Relaxed point defects in Ga2BiP (I-42d)

Each is one defect in a periodic cell, named by the atoms that it adds and removes. Nearby atoms may have rearranged, and its site needn't be the most stable one. Unless it was free, the lattice is the bulk crystal's, which may come from another functional.

Mn in place of one Ga atom (Bi12Ga23MnP12, atomic moments summing to 3.7 μB), loosely relaxed in r2SCAN:
48
Lattice="8.8538 2.9513 5.8128 2.9513 8.8538 -5.8128 -2.9513 8.8538 5.8128" pbc="T T T"
Bi 2.98 11.774 -2.999
Bi 2.957 5.928 -2.915
P 5.916 8.811 -2.847
Ga 1.469 4.177 -1.494
Ga 1.5 10.079 -1.48
Ga 4.373 13.557 -1.469
Ga 4.432 7.63 -1.404
Ga 7.386 10.023 -1.42
Bi -0.013 0.043 0.028
Bi 5.901 5.869 0.034
P 2.95 8.861 0.001
P 8.869 8.85 0.03
Bi 0.007 11.801 -0.003
Bi 5.902 11.823 -0.019
P 2.945 14.766 0.01
Mn 1.959 1.471 1.434
Ga 1.76 7.371 1.434
Ga 4.153 10.337 1.431
Ga 1.757 13.284 1.449
Ga 4.106 4.385 1.488
Ga 7.658 7.371 1.467
Ga 10.04 10.345 1.478
Ga 7.671 13.279 1.451
Ga 4.138 16.226 1.488
P 2.93 5.894 2.916
P 8.843 5.9 2.91
Bi -0.001 8.852 2.886
Bi 5.898 8.86 2.899
P 2.979 11.816 2.886
P 8.85 11.81 2.924
Bi 5.919 14.756 2.905
Ga 1.49 10.636 4.31
Ga 7.363 4.723 4.37
Ga -1.491 7.127 4.382
Ga 4.418 7.103 4.356
Ga 7.373 10.61 4.366
Ga 4.433 13.001 4.356
Ga 7.373 16.512 4.379
P 0.011 11.835 5.721
P 5.895 5.925 5.825
Bi 8.839 8.849 5.812
Bi 2.917 8.856 5.802
P 5.904 11.809 5.816
Ga 4.707 10.317 7.243
Ga 7.08 7.39 7.315
Ga 7.089 13.292 7.26
P 5.877 8.871 8.745
Bi 2.952 11.773 8.729

Mn in place of one Ga atom (Bi12Ga23MnP12, charge -2, atomic moments summing to 3.8 μB), loosely relaxed in r2SCAN:
48
Lattice="8.8538 2.9513 5.8128 2.9513 8.8538 -5.8128 -2.9513 8.8538 5.8128" pbc="T T T"
Bi 2.977 11.781 -2.976
Bi 2.939 5.951 -2.925
P 5.906 8.801 -2.808
Ga 1.516 4.142 -1.495
Ga 1.497 10.069 -1.485
Ga 4.36 13.568 -1.472
Ga 4.441 7.613 -1.397
Ga 7.425 9.976 -1.447
P 2.945 8.852 0.013
Bi 0.006 11.793 0.005
Bi 5.911 11.797 -0.049
P 2.925 14.775 0.008
Bi 0.107 0.102 0.076
Bi 5.907 5.879 0.071
Ga 4.064 4.416 1.406
Ga 7.7 7.358 1.45
Ga 4.16 10.344 1.426
Ga 10.075 10.411 1.373
Ga 7.661 13.255 1.44
Mn 1.992 1.483 1.511
Ga 1.732 7.389 1.457
Ga 1.754 13.296 1.459
Ga 4.104 16.266 1.458
Bi 5.851 2.956 2.909
P 2.924 5.904 2.922
P 8.848 5.893 2.931
Bi -0.022 8.863 2.931
Bi 5.915 8.851 2.892
P 2.989 11.825 2.893
P 8.854 11.795 2.923
Bi 5.906 14.769 2.873
Ga 4.427 7.085 4.345
Ga 1.465 10.676 4.318
Ga 7.38 4.655 4.374
Ga -1.546 7.118 4.381
Ga 7.378 10.61 4.37
Ga 4.442 13.032 4.352
Ga 7.37 16.498 4.364
P 5.899 5.897 5.817
Bi 8.85 8.831 5.81
Bi 2.923 8.864 5.779
P -0.025 11.786 5.779
P 5.896 11.809 5.822
P 5.941 17.693 5.862
Ga 7.073 7.373 7.297
Ga 4.667 10.335 7.253
Ga 7.086 13.288 7.267
P 5.865 8.858 8.726

Mn in place of one Ga atom (Bi12Ga23MnP12, charge -4, atomic moments summing to 3.7 μB), loosely relaxed in r2SCAN:
48
Lattice="8.8538 2.9513 5.8128 2.9513 8.8538 -5.8128 -2.9513 8.8538 5.8128" pbc="T T T"
Bi 2.976 8.823 -5.714
Bi 3.034 11.704 -3.071
Bi 3.014 5.939 -2.872
P 5.915 8.826 -2.669
Ga 1.578 4.115 -1.462
Ga 1.519 10.102 -1.464
Ga 4.347 13.525 -1.509
Ga 4.479 7.655 -1.302
Ga 7.412 9.99 -1.348
Bi 0.02 5.861 0.008
Bi 0.012 11.834 0.029
Bi 5.968 11.879 0.012
P 2.903 14.747 -0.034
P 2.928 8.857 0.076
Ga 3.237 17.023 0.758
Ga 4.192 10.374 1.421
Ga 1.81 13.294 1.446
Mn 2.002 1.304 1.455
Ga 4.123 4.356 1.461
Ga 7.712 7.322 1.461
Ga 1.702 7.399 1.518
Ga 10.047 10.326 1.476
Ga 7.615 13.392 1.595
Bi 5.685 15.013 2.63
P 2.95 5.879 2.914
Bi 5.93 8.836 2.886
P 3.035 11.833 2.909
P 8.863 11.817 2.942
P 8.879 5.869 2.969
Bi -0.02 8.826 3.084
Ga 4.589 13.094 4.233
Ga 7.313 16.436 4.281
Ga 7.391 4.604 4.385
Ga -1.638 6.96 4.356
Ga 4.429 7.098 4.363
Ga 1.634 10.613 4.402
Ga 7.396 10.61 4.377
P 5.912 5.859 5.808
P 0.055 11.755 5.797
P 5.963 11.868 5.823
Bi 2.989 14.661 5.872
P 5.981 17.66 5.882
Bi 2.974 8.764 5.959
Ga 4.756 10.351 7.168
Ga 7.09 7.323 7.275
Ga 7.166 13.273 7.32
P 5.837 8.807 8.656
Bi 2.95 11.739 8.726

Mn in place of one Ga atom (Bi12Ga23MnP12, charge -3, atomic moments summing to 3.1 μB), loosely relaxed in r2SCAN:
48
Lattice="8.8538 2.9513 5.8128 2.9513 8.8538 -5.8128 -2.9513 8.8538 5.8128" pbc="T T T"
Bi 2.979 8.829 -5.718
Bi 3.067 11.7 -3.057
Bi 3 5.93 -2.861
P 5.897 8.856 -2.634
Ga 1.537 10.093 -1.47
Ga 4.371 13.536 -1.493
Ga 1.569 4.103 -1.446
Ga 4.464 7.634 -1.297
Ga 7.427 10.009 -1.338
P 2.897 14.803 -0.06
Bi 0.022 5.863 0.008
Bi 0.024 11.84 -0.006
Bi 5.961 11.872 0.031
P 2.93 8.855 0.075
Ga 3.3 16.975 0.916
Mn 2.005 1.257 1.437
Ga 4.179 10.372 1.429
Ga 1.795 13.33 1.442
Ga 4.125 4.349 1.458
Ga 7.707 7.323 1.47
Ga 1.719 7.384 1.515
Ga 10.054 10.32 1.485
Ga 7.63 13.376 1.595
Bi 5.709 14.986 2.625
P 2.961 5.873 2.917
Bi 5.929 8.844 2.896
P 8.871 11.811 2.947
P 3.023 11.852 2.889
Bi -0.019 8.848 3.023
Ga 4.575 13.095 4.238
Ga -1.635 7.02 4.324
Ga 7.303 16.432 4.277
Ga 7.404 4.619 4.391
Ga 4.45 7.076 4.36
Ga 1.596 10.646 4.362
Ga 7.395 10.612 4.384
P 5.923 5.859 5.819
P 0.042 11.73 5.808
P 5.925 11.84 5.815
Bi 2.937 8.781 5.866
Bi 2.99 14.659 5.874
P 5.977 17.66 5.884
Ga 4.702 10.327 7.196
Ga 7.112 7.317 7.285
Ga 7.154 13.279 7.276
P 5.839 8.802 8.65
Bi 2.948 11.755 8.741
P 5.935 14.716 8.768

Mn in place of one Ga atom (Bi12Ga23MnP12, charge -1, atomic moments summing to 4.4 μB), loosely relaxed in r2SCAN:
48
Lattice="8.8538 2.9513 5.8128 2.9513 8.8538 -5.8128 -2.9513 8.8538 5.8128" pbc="T T T"
Bi 2.964 8.893 -5.751
Bi 2.973 11.79 -2.988
Bi 2.944 5.93 -2.921
P 5.924 8.802 -2.819
Ga 1.489 4.164 -1.487
Ga 1.499 10.076 -1.489
Ga 4.36 13.561 -1.476
Ga 4.432 7.628 -1.41
Ga 7.407 10.002 -1.435
Bi 5.912 5.887 0.037
P 8.873 8.837 0.04
P 2.946 8.861 0.006
Bi 0.006 11.799 -0.002
Bi 5.909 11.814 -0.038
P 2.934 14.778 0.01
Mn 1.972 1.471 1.448
Ga 1.747 7.384 1.449
Ga 4.158 10.347 1.422
Ga 10.048 10.359 1.429
Ga 1.756 13.29 1.449
Ga 7.668 13.265 1.439
Ga 4.124 4.427 1.455
Ga 7.668 7.364 1.469
Ga 4.127 16.235 1.484
Bi 5.88 2.937 2.903
P 2.928 5.9 2.918
P 8.843 5.891 2.931
Bi -0.013 8.861 2.918
Bi 5.897 8.86 2.902
P 2.978 11.816 2.889
P 8.85 11.8 2.921
Bi 5.917 14.752 2.893
Ga 1.489 10.65 4.326
Ga 7.365 4.669 4.371
Ga -1.533 7.12 4.382
Ga 4.419 7.091 4.351
Ga 7.37 10.614 4.367
Ga 4.436 13.01 4.353
Ga 7.37 16.504 4.367
P 0.038 11.865 5.749
P 5.898 5.908 5.816
Bi 8.843 8.846 5.815
Bi 2.925 8.853 5.8
P 5.899 11.811 5.825
Ga 7.073 7.382 7.292
Ga 4.69 10.322 7.251
Ga 7.09 13.294 7.268
P 5.875 8.859 8.731

Mn in place of one Ga atom (Bi12Ga23MnP12, charge +1, atomic moments summing to 3 μB), loosely relaxed in r2SCAN:
48
Lattice="8.8538 2.9513 5.8128 2.9513 8.8538 -5.8128 -2.9513 8.8538 5.8128" pbc="T T T"
Bi 2.929 11.77 -2.97
Ga 1.472 4.174 -1.488
Ga 1.466 10.007 -1.468
Ga 4.435 13.541 -1.467
Ga 4.435 7.622 -1.41
Ga 7.383 10.017 -1.433
Bi -0.013 0.07 0.038
P 2.927 3.003 -0.028
P 2.95 8.858 0.002
Bi 0.023 11.809 -0.024
Bi 5.904 11.793 0.002
P 2.954 14.741 -0.005
Ga 1.757 7.365 1.446
Ga 1.766 13.271 1.448
Ga 7.67 13.288 1.443
Mn 1.919 1.477 1.467
Ga 4.129 4.417 1.491
Ga 7.66 7.372 1.458
Ga 4.13 10.331 1.454
Ga 10.032 10.318 1.458
Ga 4.155 16.21 1.468
Bi 5.904 2.935 2.924
P 2.948 5.907 2.92
Bi -0.004 8.876 2.889
Bi 5.9 8.859 2.892
P 2.955 11.808 2.911
P 8.843 11.791 2.896
Bi 5.92 14.748 2.908
Bi 0.01 14.779 2.886
P 2.962 17.661 2.942
Ga 7.365 4.746 4.364
Ga -1.462 7.125 4.383
Ga 4.421 7.121 4.362
Ga 1.463 10.63 4.357
Ga 7.361 10.61 4.361
Ga 4.427 12.997 4.354
Ga 7.381 16.512 4.357
P 5.892 5.935 5.821
Bi 2.929 8.866 5.817
Bi 8.848 8.864 5.797
P 5.902 11.814 5.808
Bi 2.963 14.725 5.832
P 5.919 17.69 5.817
Ga 7.088 13.284 7.247
Ga 7.077 7.412 7.29
Ga 4.708 10.339 7.256
P 5.89 8.891 8.745
P 5.912 14.762 8.709
